Tetragonal Ti2CdN2 from first principles

Ti2CdN2 was modelled from Ti2HgN2 (P4mm; itself a randomly generated crystal) by replacing Hg by Cd.

ABINIT relaxed the cell in PBE, with SPMS norm-conserving pseudopotentials, a 35 Ha cutoff and 0.1 eV Gaussian smearing. A copy was also relaxed with the machine-learned potential PET-OMAD-S, LAK (VASP) and RPBE (VASP).

Computing times, on virtual CPUs of a shared server
Method | k-points | One run
PBE (ABINIT) | 10×10×7 | 3.2 min on 8 CPUs
RPBE (VASP) | 10×10×7 | not given
LAK (VASP) | 10×10×7 | not given
PET-OMAD-S | n/a | under 1 s on 1 CPU
One run is the wall time to compute the 5-atom cell from scratch, at fixed geometry with those k-points, plus any analysis of its bands, orbitals and charges, which differs between methods.

A machine-learned potential finds that this structure, once disturbed, distorts and gains at least 88 meV per atom. The density of states is a broadened average over interpolated bands, and can be 20% or more from the value at the Fermi level itself. The k-mesh alone can make changes of about 3% in the density of states, so its trend here is hardly resolved.

The crystal is tetragonal (P4mm). Its primitive cell in POSCAR format:
Ti2CdN2
1.0
3.9245 0 0
0 3.9245 0
0 0 5.3928
N Ti Cd
2 2 1
Direct
0 0 0.9333
0.5 0.5 0.7558
0.5 0 0.8712
0 0.5 0.8712
0.5 0.5 0.3303

At 0 K, local-orbital PBE in the program CP2K finds no imaginary vibration at the zone centre, though PET-OMAD-S finds it unstable against strain.

Formation energy (eV/atom): PBE gives −0.845, PET-OMAD-S gives −0.939, LAK gives −0.903, RPBE gives −0.722
Volume per atom (Å³): PBE gives 16.61, PET-OMAD-S gives 15.77, LAK gives 17.27, RPBE gives 17.24
Density of states at E_F (states/eV per atom): PBE gives 0.52, LAK gives 0.52, RPBE gives 0.54
Highest phonon at Γ (cm⁻¹): PET-OMAD-S gives 646

It has no band gap in PBE, and the states at the Fermi level are mainly Ti d and Cd p.